Relaxed structures from a DFT study of Hf(MeCp)2Me(OMe) adsorbed on bare Ru(0001)

They can include metastable forms and reference structures, such as a clean host or a free molecule. Learned potentials proposed many of the starting structures, and made any amorphous part.

A slab (C14H20HfORu100), relaxed in rev-vdW-DF2 with the first 50 atoms held:
136
Lattice="13.5565 0 0 -6.7782 11.7403 0 0 0 30.159" pbc="T T F"
Ru 0 1.565 5.027
Ru 2.711 1.565 5.027
Ru 5.423 1.565 5.027
Ru 8.134 1.565 5.027
Ru 10.845 1.565 5.027
Ru -1.356 3.914 5.027
Ru 1.356 3.914 5.027
Ru 4.066 3.914 5.027
Ru 6.778 3.914 5.027
Ru 9.49 3.914 5.027
Ru -2.711 6.262 5.027
Ru 0 6.262 5.027
Ru 2.711 6.262 5.027
Ru 5.423 6.262 5.027
Ru 8.134 6.262 5.027
Ru -4.066 8.609 5.027
Ru -1.356 8.609 5.027
Ru 1.356 8.609 5.027
Ru 4.066 8.609 5.027
Ru 6.778 8.609 5.027
Ru -5.423 10.958 5.027
Ru -2.711 10.958 5.027
Ru 0 10.958 5.027
Ru 2.711 10.958 5.027
Ru 5.423 10.958 5.027
Ru 1.356 0.783 7.164
Ru 4.066 0.783 7.164
Ru 6.778 0.783 7.164
Ru 9.49 0.783 7.164
Ru 12.2 0.783 7.164
Ru 0 3.131 7.164
Ru 2.711 3.131 7.164
Ru 5.423 3.131 7.164
Ru 8.134 3.131 7.164
Ru 10.845 3.131 7.164
Ru -1.356 5.479 7.164
Ru 1.356 5.479 7.164
Ru 4.066 5.479 7.164
Ru 6.778 5.479 7.164
Ru 9.49 5.479 7.164
Ru -2.711 7.827 7.164
Ru 0 7.827 7.164
Ru 2.711 7.827 7.164
Ru 5.423 7.827 7.164
Ru 8.134 7.827 7.164
Ru -4.066 10.175 7.164
Ru -1.356 10.175 7.164
Ru 1.356 10.175 7.164
Ru 4.066 10.175 7.164
Ru 6.778 10.175 7.164
Ru 0.006 1.565 9.295
Ru 2.708 1.567 9.299
Ru 5.424 1.561 9.266
Ru 8.126 1.567 9.314
Ru 10.842 1.568 9.29
Ru -1.352 3.909 9.297
Ru 1.357 3.912 9.306
Ru 4.074 3.919 9.273
Ru 6.78 3.91 9.335
Ru 9.489 3.915 9.316
Ru -2.712 6.265 9.304
Ru -0.001 6.258 9.301
Ru 2.707 6.264 9.297
Ru 5.425 6.264 9.308
Ru 8.123 6.261 9.321
Ru -4.074 8.605 9.289
Ru -1.362 8.605 9.295
Ru 1.358 8.614 9.294
Ru 4.068 8.614 9.295
Ru 6.782 8.612 9.293
Ru -5.424 10.966 9.304
Ru -2.716 10.955 9.305
Ru 0.002 10.953 9.276
Ru 2.712 10.957 9.308
Ru 5.42 10.957 9.299
Ru 4.042 0.78 11.344
Ru 9.535 0.764 11.348
Ru 10.912 3.114 11.349
Ru 4.041 5.507 11.34
Ru 1.352 0.77 11.363
Ru 6.755 0.751 11.4
Ru 12.197 0.781 11.367
Ru -0.008 3.129 11.363
Ru 2.75 3.146 11.408
Ru 5.427 3.099 11.362
Ru -1.34 5.483 11.357
Ru 1.337 5.495 11.357
Ru 6.717 5.529 11.447
Ru 9.51 5.505 11.384
Ru -2.704 7.845 11.353
Ru 0.006 7.783 11.351
Ru 2.714 7.825 11.357
Ru 5.402 7.868 11.351
Ru 8.134 7.874 11.353
Ru -4.074 10.167 11.364
Ru -1.368 10.156 11.392
Ru 1.351 10.174 11.403
Ru 4.072 10.179 11.366
Ru 6.78 10.185 11.361
Ru 8.141 3.118 11.454
H 9.287 2.68 13.065
C -0.068 10.849 13.062
H 8.781 5.978 13.237
H 2.476 3.24 13.364
H 6.611 0.137 13.488
H -0.957 10.275 13.462
H 0.84 10.371 13.521
O 6.239 5.574 13.617
H 10.374 5.196 13.722
C 8.521 3.021 13.843
Hf 6.084 3.571 13.947
H 3.883 1.004 13.985
C 3.407 3.196 13.995
H 3.379 6.154 13.96
H 5.496 7.479 13.982
C 9.356 5.459 14.073
H 7.236 7.26 14.324
C 4.015 1.986 14.446
C 6.25 6.771 14.382
H 7.834 1.002 14.571
C 8.64 4.26 14.554
C 7.914 2.069 14.745
H 9.462 6.243 14.837
C 3.732 4.237 14.914
C 3.18 5.624 14.909
H 2.083 5.596 15.017
H 6.009 6.546 15.435
C 4.722 2.267 15.625
H 3.588 6.222 15.736
C 8.002 4.103 15.798
C 7.61 2.744 15.937
C 4.574 3.666 15.907
H 5.241 1.533 16.232
H 7.889 4.881 16.552
H 7.168 2.309 16.828
H 4.943 4.185 16.79

A slab (C14H20HfORu100), relaxed in vdW-DF2 with the first 50 atoms held:
136
Lattice="13.9732 0 0 -6.9866 12.1011 0 0 0 31.086" pbc="T T F"
Ru 0 1.613 5.181
Ru 2.795 1.613 5.181
Ru 5.589 1.613 5.181
Ru 8.384 1.613 5.181
Ru 11.178 1.613 5.181
Ru -1.398 4.034 5.181
Ru 1.398 4.034 5.181
Ru 4.191 4.034 5.181
Ru 6.986 4.034 5.181
Ru 9.782 4.034 5.181
Ru -2.795 6.455 5.181
Ru 0 6.455 5.181
Ru 2.795 6.455 5.181
Ru 5.589 6.455 5.181
Ru 8.384 6.455 5.181
Ru -4.191 8.874 5.181
Ru -1.398 8.874 5.181
Ru 1.398 8.874 5.181
Ru 4.191 8.874 5.181
Ru 6.986 8.874 5.181
Ru -5.589 11.295 5.181
Ru -2.795 11.295 5.181
Ru 0 11.295 5.181
Ru 2.795 11.295 5.181
Ru 5.589 11.295 5.181
Ru 1.398 0.807 7.384
Ru 4.191 0.807 7.384
Ru 6.986 0.807 7.384
Ru 9.782 0.807 7.384
Ru 12.575 0.807 7.384
Ru 0 3.227 7.384
Ru 2.795 3.227 7.384
Ru 5.589 3.227 7.384
Ru 8.384 3.227 7.384
Ru 11.178 3.227 7.384
Ru -1.398 5.647 7.384
Ru 1.398 5.647 7.384
Ru 4.191 5.647 7.384
Ru 6.986 5.647 7.384
Ru 9.782 5.647 7.384
Ru -2.795 8.068 7.384
Ru 0 8.068 7.384
Ru 2.795 8.068 7.384
Ru 5.589 8.068 7.384
Ru 8.384 8.068 7.384
Ru -4.191 10.487 7.384
Ru -1.398 10.487 7.384
Ru 1.398 10.487 7.384
Ru 4.191 10.487 7.384
Ru 6.986 10.487 7.384
Ru -0.004 1.615 9.581
Ru 2.793 1.614 9.587
Ru 5.584 1.624 9.556
Ru 8.379 1.618 9.592
Ru 11.179 1.616 9.573
Ru -1.398 4.032 9.583
Ru 1.39 4.038 9.584
Ru 4.205 4.035 9.573
Ru 6.971 4.036 9.629
Ru 9.776 4.04 9.59
Ru -2.804 6.452 9.594
Ru 0.001 6.455 9.588
Ru 2.788 6.458 9.585
Ru 5.593 6.452 9.604
Ru 8.374 6.45 9.6
Ru -4.197 8.878 9.582
Ru -1.397 8.885 9.582
Ru 1.394 8.878 9.575
Ru 4.191 8.877 9.585
Ru 6.982 8.876 9.577
Ru -5.596 11.298 9.589
Ru -2.788 11.287 9.59
Ru -0.011 11.286 9.586
Ru 2.796 11.296 9.588
Ru 5.588 11.299 9.582
Ru 1.392 0.807 11.706
Ru 4.172 0.833 11.697
Ru 6.974 0.81 11.684
Ru 9.8 0.779 11.686
Ru 12.569 0.813 11.713
Ru -0.003 3.229 11.712
Ru 2.793 3.219 11.696
Ru 8.381 3.215 11.747
Ru 11.214 3.232 11.697
Ru -1.401 5.644 11.707
Ru 1.382 5.66 11.706
Ru 4.167 5.663 11.698
Ru 9.816 5.667 11.708
Ru -2.802 8.046 11.698
Ru 0.01 8.047 11.7
Ru 2.791 8.073 11.711
Ru 5.564 8.107 11.696
Ru 8.404 8.1 11.702
Ru -4.224 10.504 11.705
Ru 1.421 10.496 11.701
Ru 4.19 10.487 11.714
Ru 6.987 10.489 11.713
Ru 5.582 3.208 11.809
Ru 6.969 5.684 11.813
Ru -1.4 10.489 11.799
H 9.249 2.585 13.745
C -1.445 10.523 14.001
H 2.922 3.214 14.072
O 6.877 5.756 14.128
H 3.395 5.859 14.406
H 8.079 7.435 14.395
H -2.156 9.779 14.367
H -0.449 10.291 14.386
H -1.752 11.512 14.352
H 9.652 5.44 14.543
H 7.354 0.844 14.556
C 8.548 2.748 14.562
Hf 6.119 3.907 14.605
H 6.341 7.705 14.654
C 3.523 3.668 14.847
C 7.163 7 14.805
C 7.607 1.774 15.042
C 3.751 5.06 15.042
C 8.685 3.775 15.537
C 9.673 4.909 15.5
H 10.69 4.524 15.623
C 4.112 2.965 15.929
H 7.303 6.818 15.873
H 4.088 1.896 16.075
C 7.144 2.214 16.295
C 4.45 5.233 16.272
H 9.486 5.629 16.299
H 4.686 7.383 16.29
C 7.775 3.473 16.583
C 4.674 3.936 16.811
H 6.454 1.688 16.934
C 4.699 6.541 16.981
H 7.655 4.05 17.489
H 5.651 6.547 17.519
H 3.91 6.712 17.72
H 5.156 3.731 17.754
